Relaxed structures: F-43m SiC(100) on I-4m2 KGa3(112)

8 cells of SiC(100) on 1 of KGa3(112), with [001] along [11-1]; the film is strained by +0.4% and −1.9% in the plane and +0.6% along its normal. The learned potential PET-MAD placed the film on the substrate, for up to three pairs of terminations. DFT then relaxed up to 6 Å on each side of the interface, with the rest of the substrate held and the rest of the film rigid, and the same atoms of each slab alone.

The interface (72 C, 54 Ga, 18 K and 72 Si atoms), relaxed in r2SCAN+rVV10:
216
Lattice="8.5341 0 0 0 8.7393 0 0 0 56" pbc="T T F"
Ga 2.956 5.056 6.751
K 3.104 1.651 7.28
Ga 1.631 7.281 7.321
Ga 0.594 4.917 7.836
K 5.923 4.332 8.2
Ga 3.983 7.158 8.207
Ga 5.933 8.63 8.555
Ga 8.096 7.513 8.705
K 0.111 2.156 9.542
Ga 2.682 5.317 9.51
Ga 1.935 7.783 9.992
Ga 0.244 5.705 10.307
Ga 5.174 1.273 10.453
Ga 3.613 3.447 10.967
Ga 2.808 0.905 11.447
K 5.412 6.442 11.41
Ga 6.074 2.987 11.96
K 8.119 0 12.298
Ga 8.119 4.37 12.298
Ga 1.614 3.032 12.646
Ga 4.866 0.9 13.189
K 2.297 6.554 13.225
Ga 4.153 3.47 13.614
Ga 2.481 1.338 14.101
Ga 7.459 5.708 14.248
Ga 5.787 7.84 14.735
K 7.644 2.185 15.124
Ga 5.075 5.269 15.16
Ga 8.327 7.401 15.703
Ga 1.822 0 16.051
K 1.822 4.37 16.051
Ga 3.852 7.401 16.399
Ga 7.103 5.269 16.943
K 4.534 2.185 16.978
Ga 6.391 7.84 17.367
Ga 4.719 5.708 17.854
Ga 1.163 1.338 18.002
Ga 8.025 3.47 18.488
Ga 7.312 0.9 18.913
K 1.347 6.554 18.878
Ga 2.03 3.032 19.457
K 4.059 0 19.805
Ga 4.059 4.37 19.805
Ga 6.089 3.032 20.152
Ga 0.806 0.9 20.696
K 6.771 6.554 20.732
Ga 0.094 3.47 21.121
Ga 6.956 1.338 21.607
Ga 3.4 5.708 21.755
Ga 1.728 7.84 22.242
K 3.585 2.185 22.631
Ga 1.016 5.269 22.666
Ga 4.267 7.401 23.21
Ga 6.343 8.672 23.556
K 6.284 4.542 23.653
Ga 8.321 7.266 24.01
Ga 3.076 5.344 24.401
K 0.384 2.236 24.48
Ga 2.271 7.941 24.765
Ga 5.558 1.219 25.502
Ga 0.807 5.614 25.528
Ga 3.952 3.583 25.928
Ga 3.111 1.088 26.169
Ga 6.446 3.092 26.925
K 8.3 0.074 27.209
Ga 1.285 4.169 27.633
K 6.595 6.203 27.664
K 3.211 6.914 27.808
Ga 5.106 1.098 27.97
Ga 4.016 3.591 28.48
Ga 2.323 1.504 28.577
Ga 7.888 3.01 28.976
C 1.273 0.092 29.491
C 0.671 4.673 29.478
C 4.997 4.886 29.539
C 5.308 8.719 29.503
Si 0.115 1.169 30.481
Si 6.114 3.816 30.54
Si 4.388 1.094 30.629
Si 1.866 3.712 30.576
Si 8.288 5.886 30.61
Si 6.423 7.755 30.622
Si 4.015 5.91 30.702
Si 2.206 7.771 30.676
C 7.433 0.254 31.645
C 0.994 2.435 31.639
C 5.242 2.463 31.586
C 3.173 0.256 31.749
C 3.029 4.646 31.707
C 7.321 4.679 31.706
C 0.963 6.818 31.725
C 5.25 6.834 31.78
Si 6.35 1.363 32.723
Si 4.144 3.538 32.745
Si 8.419 3.546 32.739
Si 2.068 1.367 32.771
Si 1.99 5.722 32.823
Si 6.285 5.733 32.837
Si 8.462 7.927 32.798
Si 4.217 7.924 32.855
C 0.99 0.283 33.88
C 5.282 0.298 33.889
C 3.116 2.453 33.876
C 7.378 2.453 33.854
C 0.944 4.617 33.89
C 5.218 4.614 33.881
C 3.101 6.817 33.897
C 7.379 6.832 33.9
Si 4.184 1.364 34.973
Si 8.443 1.361 34.967
Si 2.037 3.54 34.971
Si 6.304 3.536 34.966
Si 4.168 5.72 34.98
Si 8.435 5.727 34.981
Si 2.039 7.917 34.979
Si 6.318 7.921 34.984
C 3.11 0.264 36.072
C 7.377 0.264 36.072
C 0.976 2.448 36.072
C 5.243 2.448 36.072
C 3.11 4.633 36.072
C 7.377 4.633 36.072
C 0.976 6.818 36.072
C 5.243 6.818 36.072
Si 2.043 1.356 37.166
Si 6.31 1.356 37.166
Si 4.176 3.541 37.166
Si 8.443 3.541 37.166
Si 2.043 5.726 37.166
Si 6.31 5.726 37.166
Si 4.176 7.91 37.166
Si 8.443 7.91 37.166
C 0.976 0.264 38.26
C 5.243 0.264 38.26
C 3.11 2.448 38.26
C 7.377 2.448 38.26
C 0.976 4.633 38.26
C 5.243 4.633 38.26
C 3.11 6.818 38.26
C 7.377 6.818 38.26
Si 4.176 1.356 39.354
Si 8.443 1.356 39.354
Si 2.043 3.541 39.354
Si 6.31 3.541 39.354
Si 4.176 5.726 39.354
Si 8.443 5.726 39.354
Si 2.043 7.91 39.354
Si 6.31 7.91 39.354
C 3.11 0.264 40.448
C 7.377 0.264 40.448
C 0.976 2.448 40.448
C 5.243 2.448 40.448
C 3.11 4.633 40.448
C 7.377 4.633 40.448
C 0.976 6.818 40.448
C 5.243 6.818 40.448
Si 2.043 1.356 41.542
Si 6.31 1.356 41.542
Si 4.176 3.541 41.542
Si 8.443 3.541 41.542
Si 2.043 5.726 41.542
Si 6.31 5.726 41.542
Si 4.176 7.91 41.542
Si 8.443 7.91 41.542
C 0.976 0.264 42.636
C 5.243 0.264 42.636
C 3.11 2.448 42.636
C 7.377 2.448 42.636
C 0.976 4.633 42.636
C 5.243 4.633 42.636
C 3.11 6.818 42.636
C 7.377 6.818 42.636
Si 4.176 1.355 43.722
Si 8.443 1.355 43.722
Si 2.043 3.541 43.723
Si 6.31 3.541 43.723
Si 4.176 5.724 43.722
Si 8.443 5.724 43.722
Si 2.043 7.911 43.723
Si 6.31 7.911 43.723
C 3.108 0.264 44.823
C 7.375 0.264 44.823
C 0.974 2.449 44.82
C 5.241 2.449 44.82
C 3.108 4.634 44.823
C 7.375 4.634 44.823
C 0.974 6.818 44.82
C 5.241 6.818 44.82
Si 2.035 1.365 45.906
Si 6.302 1.365 45.906
Si 4.181 3.534 45.905
Si 8.448 3.534 45.905
Si 2.035 5.734 45.906
Si 6.302 5.734 45.906
Si 4.181 7.904 45.905
Si 8.448 7.904 45.905
C 0.973 0.263 47.003
C 5.24 0.263 47.003
C 3.11 2.451 47.019
C 7.377 2.451 47.019
C 0.973 4.632 47.003
C 5.24 4.632 47.003
C 3.11 6.82 47.019
C 7.377 6.82 47.019
Si 3.996 1.171 48.069
Si 8.263 1.171 48.069
Si 2.215 3.719 48.074
Si 6.482 3.719 48.074
Si 3.996 5.541 48.069
Si 8.263 5.541 48.069
Si 2.215 8.089 48.074
Si 6.482 8.089 48.074
C 3.089 0.281 49.231
C 7.356 0.281 49.231
C 3.089 4.651 49.231
C 7.356 4.651 49.231

The strained slab of F-43m SiC(100) alone (72 C and 72 Si atoms), relaxed in r2SCAN+rVV10:
144
Lattice="8.5341 0 0 0 8.7393 0 0 0 33.6" pbc="T T F"
C 0.51 0.053 7.043
C 4.777 0.053 7.043
C 1.424 4.731 7.039
C 5.691 4.731 7.039
Si 4.043 1.425 7.98
Si 8.31 1.425 7.981
Si 2.162 3.365 7.981
Si 6.429 3.365 7.981
Si 0.122 5.464 7.998
Si 4.389 5.464 7.998
Si 1.819 8.06 7.997
Si 6.086 8.06 7.997
C 3.037 0.224 9.091
C 7.305 0.223 9.091
C 0.969 2.394 9.102
C 5.236 2.394 9.102
C 3.168 4.564 9.092
C 7.435 4.564 9.091
C 0.969 6.763 9.053
C 5.236 6.763 9.053
Si 2.067 5.662 10.148
Si 6.334 5.662 10.148
Si 4.139 7.865 10.148
Si 8.406 7.865 10.148
Si 1.996 1.31 10.198
Si 6.263 1.31 10.198
Si 4.21 3.477 10.199
Si 8.477 3.477 10.199
C 0.947 0.198 11.273
C 5.214 0.198 11.273
C 3.103 2.394 11.277
C 7.37 2.393 11.278
C 0.992 4.589 11.274
C 5.259 4.589 11.274
C 3.103 6.764 11.259
C 7.37 6.763 11.259
Si 4.163 1.299 12.368
Si 8.43 1.299 12.368
Si 2.043 3.488 12.368
Si 6.311 3.488 12.368
Si 4.175 5.673 12.358
Si 8.443 5.673 12.358
Si 2.03 7.854 12.358
Si 6.298 7.854 12.358
C 3.103 0.209 13.459
C 7.37 0.209 13.459
C 0.97 2.394 13.459
C 5.237 2.394 13.459
C 3.103 4.578 13.459
C 7.37 4.578 13.459
C 0.97 6.763 13.459
C 5.237 6.763 13.459
Si 2.036 1.301 14.553
Si 6.303 1.301 14.553
Si 4.17 3.486 14.553
Si 8.437 3.486 14.553
Si 2.036 5.671 14.553
Si 6.303 5.671 14.553
Si 4.17 7.856 14.553
Si 8.437 7.856 14.553
C 0.97 0.209 15.647
C 5.237 0.209 15.647
C 3.103 2.394 15.647
C 7.37 2.394 15.647
C 0.97 4.578 15.647
C 5.237 4.578 15.647
C 3.103 6.763 15.647
C 7.37 6.763 15.647
Si 4.17 1.301 16.741
Si 8.437 1.301 16.741
Si 2.036 3.486 16.741
Si 6.303 3.486 16.741
Si 4.17 5.671 16.741
Si 8.437 5.671 16.741
Si 2.036 7.856 16.741
Si 6.303 7.856 16.741
C 3.103 0.209 17.835
C 7.37 0.209 17.835
C 0.97 2.394 17.835
C 5.237 2.394 17.835
C 3.103 4.578 17.835
C 7.37 4.578 17.835
C 0.97 6.763 17.835
C 5.237 6.763 17.835
Si 2.036 1.301 18.93
Si 6.303 1.301 18.93
Si 4.17 3.486 18.93
Si 8.437 3.486 18.93
Si 2.036 5.671 18.93
Si 6.303 5.671 18.93
Si 4.17 7.856 18.93
Si 8.437 7.856 18.93
C 0.97 0.209 20.024
C 5.237 0.209 20.024
C 3.103 2.394 20.024
C 7.37 2.394 20.024
C 0.97 4.578 20.024
C 5.237 4.578 20.024
C 3.103 6.763 20.024
C 7.37 6.763 20.024
Si 4.169 1.3 21.11
Si 8.436 1.3 21.11
Si 2.036 3.487 21.11
Si 6.303 3.487 21.11
Si 4.169 5.67 21.11
Si 8.436 5.67 21.11
Si 2.036 7.856 21.11
Si 6.303 7.856 21.11
C 3.102 0.209 22.211
C 7.369 0.209 22.211
C 0.968 2.394 22.207
C 5.235 2.394 22.207
C 3.102 4.579 22.211
C 7.369 4.579 22.211
C 0.968 6.763 22.207
C 5.235 6.763 22.207
Si 2.029 1.31 23.294
Si 6.296 1.31 23.294
Si 4.175 3.479 23.292
Si 8.442 3.479 23.292
Si 2.029 5.679 23.294
Si 6.296 5.679 23.294
Si 4.175 7.849 23.292
Si 8.442 7.849 23.292
C 0.967 0.208 24.39
C 5.234 0.208 24.39
C 3.103 2.396 24.406
C 7.37 2.396 24.406
C 0.967 4.578 24.39
C 5.234 4.578 24.39
C 3.103 6.766 24.406
C 7.37 6.766 24.406
Si 3.989 1.116 25.456
Si 8.256 1.116 25.456
Si 2.208 3.664 25.461
Si 6.475 3.664 25.461
Si 3.989 5.486 25.456
Si 8.256 5.486 25.456
Si 2.208 8.034 25.461
Si 6.475 8.034 25.461
C 3.083 0.227 26.618
C 7.35 0.227 26.618
C 3.083 4.596 26.618
C 7.35 4.596 26.618

The interface (72 C, 54 Ga, 18 K and 72 Si atoms), relaxed in r2SCAN+rVV10:
216
Lattice="8.5341 0 0 0 8.7393 0 0 0 57.6" pbc="T T F"
Ga 2.956 5.056 7.125
K 3.104 1.651 7.655
Ga 1.631 7.281 7.695
Ga 0.594 4.917 8.21
K 5.923 4.332 8.575
Ga 3.983 7.158 8.582
Ga 5.933 8.63 8.929
Ga 8.096 7.513 9.08
K 0.111 2.156 9.917
Ga 2.682 5.317 9.885
Ga 1.935 7.783 10.367
Ga 0.244 5.705 10.681
Ga 5.174 1.273 10.828
Ga 3.613 3.447 11.342
Ga 2.808 0.905 11.821
K 5.412 6.442 11.784
Ga 6.074 2.987 12.335
K 8.119 0 12.672
Ga 8.119 4.37 12.672
Ga 1.614 3.032 13.02
Ga 4.866 0.9 13.564
K 2.297 6.554 13.599
Ga 4.153 3.47 13.988
Ga 2.481 1.338 14.475
Ga 7.459 5.708 14.623
Ga 5.787 7.84 15.11
K 7.644 2.185 15.499
Ga 5.075 5.269 15.534
Ga 8.327 7.401 16.078
Ga 1.822 0 16.426
K 1.822 4.37 16.426
Ga 3.852 7.401 16.773
Ga 7.103 5.269 17.317
K 4.534 2.185 17.353
Ga 6.391 7.84 17.742
Ga 4.719 5.708 18.228
Ga 1.163 1.338 18.376
Ga 8.025 3.47 18.863
Ga 7.312 0.9 19.288
K 1.347 6.554 19.252
Ga 2.03 3.032 19.831
K 4.059 0 20.179
Ga 4.059 4.37 20.179
Ga 6.089 3.032 20.527
Ga 0.806 0.9 21.07
K 6.771 6.554 21.106
Ga 0.094 3.47 21.495
Ga 6.956 1.338 21.982
Ga 3.4 5.708 22.13
Ga 1.728 7.84 22.616
K 3.585 2.185 23.006
Ga 1.016 5.269 23.041
Ga 4.267 7.401 23.585
K 6.344 4.434 23.871
Ga 6.356 8.709 23.933
Ga 8.346 7.293 24.388
Ga 2.991 5.272 24.762
K 0.5 2.055 25.075
Ga 2.346 7.833 25.233
Ga 5.78 1.56 25.757
Ga 4.011 3.482 26.144
Ga 0.754 5.76 26.059
Ga 3.326 0.927 26.592
K 5.57 6.721 26.591
Ga 6.767 3.109 27.481
Ga 2.081 2.438 28.111
Ga 0.363 4.253 28.069
Ga 5.186 1.252 28.27
Ga 4.56 3.935 28.499
K 7.523 7.431 29.107
K 2.691 7.075 29.201
Si 1.054 0.996 29.984
Ga 3.105 2.934 30.344
Si 0.502 4.82 30.526
Si 5.221 4.997 30.546
Si 5.335 0.741 30.566
C 4.235 6.214 31.432
C 4.246 1.827 31.515
C 6.468 4.049 31.456
C 1.939 4.084 31.455
C 8.482 6.22 31.506
C 6.353 8.42 31.53
C 1.612 0.194 31.619
C 0.427 1.381 31.669
Si 5.368 2.955 32.544
Si 3.107 5.185 32.499
Si 5.271 7.291 32.534
Si 0.944 7.376 32.538
Si 7.47 0.684 32.593
Si 3.109 0.817 32.613
Si 1.045 2.905 32.625
Si 7.402 5.162 32.593
C 4.21 4.049 33.614
C 2.076 6.275 33.627
C 4.187 8.403 33.64
C 6.401 1.853 33.652
C 8.479 4.025 33.676
C 6.345 6.248 33.692
C 2.126 1.901 33.762
C 8.463 8.373 33.754
Si 5.287 0.762 34.74
Si 1.023 5.146 34.746
Si 5.272 5.141 34.746
Si 1.019 0.765 34.795
Si 3.187 2.983 34.79
Si 7.422 2.952 34.779
Si 3.144 7.325 34.758
Si 7.401 7.304 34.806
C 4.238 1.861 35.862
C 8.486 1.862 35.875
C 6.342 4.049 35.857
C 2.094 4.064 35.863
C 4.213 6.23 35.856
C 8.491 6.218 35.871
C 2.09 8.414 35.872
C 6.34 8.419 35.87
Si 3.153 0.77 36.959
Si 7.42 0.77 36.959
Si 1.02 2.955 36.959
Si 5.287 2.955 36.959
Si 3.153 5.14 36.959
Si 7.42 5.14 36.959
Si 1.02 7.324 36.959
Si 5.287 7.324 36.959
C 2.086 1.862 38.053
C 6.353 1.862 38.053
C 4.22 4.047 38.053
C 8.487 4.047 38.053
C 2.086 6.232 38.053
C 6.353 6.232 38.053
C 4.22 8.417 38.053
C 8.487 8.417 38.053
Si 1.02 0.77 39.147
Si 5.287 0.77 39.147
Si 3.153 2.955 39.147
Si 7.42 2.955 39.147
Si 1.02 5.14 39.147
Si 5.287 5.14 39.147
Si 3.153 7.324 39.147
Si 7.42 7.324 39.147
C 4.22 1.862 40.241
C 8.487 1.862 40.241
C 2.086 4.047 40.241
C 6.353 4.047 40.241
C 4.22 6.232 40.241
C 8.487 6.232 40.241
C 2.086 8.417 40.241
C 6.353 8.417 40.241
Si 3.153 0.77 41.336
Si 7.42 0.77 41.336
Si 1.02 2.955 41.336
Si 5.287 2.955 41.336
Si 3.153 5.14 41.336
Si 7.42 5.14 41.336
Si 1.02 7.324 41.336
Si 5.287 7.324 41.336
C 2.086 1.862 42.43
C 6.353 1.862 42.43
C 4.22 4.047 42.43
C 8.487 4.047 42.43
C 2.086 6.232 42.43
C 6.353 6.232 42.43
C 4.22 8.417 42.43
C 8.487 8.417 42.43
Si 1.02 0.77 43.524
Si 5.287 0.77 43.524
Si 3.153 2.955 43.524
Si 7.42 2.955 43.524
Si 1.02 5.14 43.524
Si 5.287 5.14 43.524
Si 3.153 7.324 43.524
Si 7.42 7.324 43.524
C 4.208 1.851 44.615
C 8.475 1.851 44.615
C 2.096 4.057 44.615
C 6.363 4.057 44.615
C 4.208 6.221 44.615
C 8.475 6.221 44.615
C 2.096 8.427 44.615
C 6.363 8.427 44.615
Si 3.152 0.769 45.742
Si 7.419 0.769 45.742
Si 1.018 2.954 45.671
Si 5.285 2.954 45.671
Si 3.152 5.139 45.742
Si 7.419 5.139 45.742
Si 1.018 7.324 45.671
Si 5.285 7.324 45.671
C 2.028 1.918 46.807
C 6.295 1.918 46.807
C 0.007 3.991 46.809
C 4.275 3.991 46.809
C 2.028 6.288 46.807
C 6.295 6.288 46.807
C 0.007 8.361 46.809
C 4.275 8.361 46.809
Si 1.018 0.769 47.915
Si 5.285 0.769 47.915
Si 3.151 2.953 47.924
Si 7.418 2.953 47.924
Si 1.018 5.139 47.915
Si 5.285 5.139 47.915
Si 3.151 7.323 47.924
Si 7.418 7.323 47.924
C 2.549 0.149 48.866
C 6.816 0.149 48.866
C 3.755 1.39 48.865
C 8.022 1.39 48.865
C 2.549 4.519 48.866
C 6.816 4.519 48.866
C 3.755 5.759 48.865
C 8.022 5.759 48.865
Si 3.167 0.748 50.51
Si 7.434 0.748 50.51
Si 3.167 5.117 50.51
Si 7.434 5.117 50.51

The strained slab of F-43m SiC(100) alone (72 C and 72 Si atoms), relaxed in r2SCAN+rVV10:
144
Lattice="8.5341 0 0 0 8.7393 0 0 0 33.6" pbc="T T F"
Si 1.026 0.755 6.511
Si 5.293 0.755 6.51
Si 1.026 5.126 6.511
Si 5.293 5.126 6.51
C 1.605 0.158 8.177
C 5.872 0.158 8.176
C 0.443 1.349 8.176
C 4.71 1.348 8.176
C 1.604 4.528 8.177
C 5.871 4.528 8.176
C 0.442 5.718 8.176
C 4.709 5.718 8.176
Si 3.157 0.753 9.118
Si 7.424 0.753 9.117
Si 1.023 2.938 9.109
Si 5.29 2.938 9.109
Si 3.157 5.123 9.117
Si 7.424 5.122 9.117
Si 1.023 7.308 9.109
Si 5.29 7.308 9.109
C 2.15 1.905 10.229
C 6.417 1.905 10.228
C 4.163 3.971 10.228
C 8.43 3.971 10.229
C 2.15 6.275 10.228
C 6.417 6.274 10.229
C 4.164 8.34 10.228
C 8.431 8.341 10.229
Si 1.023 0.753 11.288
Si 5.29 0.753 11.287
Si 1.023 5.123 11.287
Si 5.29 5.122 11.288
Si 3.157 2.938 11.368
Si 7.424 2.937 11.368
Si 3.157 7.308 11.368
Si 7.424 7.307 11.367
C 4.234 1.834 12.422
C 8.502 1.834 12.423
C 2.079 4.041 12.423
C 6.346 4.041 12.422
C 4.234 6.204 12.422
C 8.501 6.204 12.423
C 2.079 8.411 12.423
C 6.346 8.411 12.422
Si 3.157 0.752 13.517
Si 7.424 0.752 13.517
Si 1.023 2.937 13.517
Si 5.29 2.937 13.517
Si 3.157 5.122 13.517
Si 7.424 5.122 13.517
Si 1.023 7.307 13.517
Si 5.29 7.307 13.517
C 2.09 1.845 14.611
C 6.357 1.845 14.611
C 4.223 4.03 14.611
C 8.491 4.03 14.611
C 2.09 6.215 14.611
C 6.357 6.215 14.611
C 4.223 8.399 14.611
C 8.491 8.399 14.611
Si 1.023 0.752 15.705
Si 5.29 0.752 15.705
Si 3.157 2.937 15.705
Si 7.424 2.937 15.705
Si 1.023 5.122 15.705
Si 5.29 5.122 15.705
Si 3.157 7.307 15.705
Si 7.424 7.307 15.705
C 4.223 1.845 16.799
C 8.491 1.845 16.799
C 2.09 4.03 16.799
C 6.357 4.03 16.799
C 4.223 6.215 16.799
C 8.491 6.215 16.799
C 2.09 8.399 16.799
C 6.357 8.399 16.799
Si 3.157 0.752 17.893
Si 7.424 0.752 17.893
Si 1.023 2.937 17.893
Si 5.29 2.937 17.893
Si 3.157 5.122 17.893
Si 7.424 5.122 17.893
Si 1.023 7.307 17.893
Si 5.29 7.307 17.893
C 2.09 1.845 18.988
C 6.357 1.845 18.988
C 4.223 4.03 18.988
C 8.491 4.03 18.988
C 2.09 6.215 18.988
C 6.357 6.215 18.988
C 4.223 8.399 18.988
C 8.491 8.399 18.988
Si 1.023 0.752 20.082
Si 5.29 0.752 20.082
Si 3.157 2.937 20.082
Si 7.424 2.937 20.082
Si 1.023 5.122 20.082
Si 5.29 5.122 20.082
Si 3.157 7.307 20.082
Si 7.424 7.307 20.082
C 4.212 1.834 21.173
C 8.479 1.834 21.173
C 2.099 4.04 21.173
C 6.366 4.04 21.173
C 4.212 6.203 21.173
C 8.479 6.203 21.173
C 2.099 8.409 21.173
C 6.366 8.409 21.173
Si 1.022 2.937 22.229
Si 5.289 2.937 22.229
Si 1.022 7.306 22.229
Si 5.289 7.306 22.229
Si 3.155 0.752 22.3
Si 7.423 0.752 22.3
Si 3.155 5.122 22.3
Si 7.423 5.122 22.3
C 2.032 1.9 23.365
C 6.299 1.9 23.365
C 0.011 3.973 23.367
C 4.278 3.973 23.367
C 2.032 6.27 23.365
C 6.299 6.27 23.365
C 0.011 8.343 23.367
C 4.278 8.343 23.367
Si 1.022 0.752 24.473
Si 5.289 0.752 24.473
Si 3.155 2.936 24.482
Si 7.422 2.936 24.482
Si 1.022 5.121 24.473
Si 5.289 5.121 24.473
Si 3.155 7.305 24.482
Si 7.422 7.305 24.482
C 2.553 0.132 25.424
C 6.82 0.132 25.424
C 3.759 1.372 25.423
C 8.026 1.372 25.423
C 2.553 4.502 25.424
C 6.82 4.502 25.424
C 3.759 5.742 25.423
C 8.026 5.742 25.423
Si 3.17 0.73 27.068
Si 7.438 0.73 27.068
Si 3.17 5.1 27.068
Si 7.438 5.1 27.068
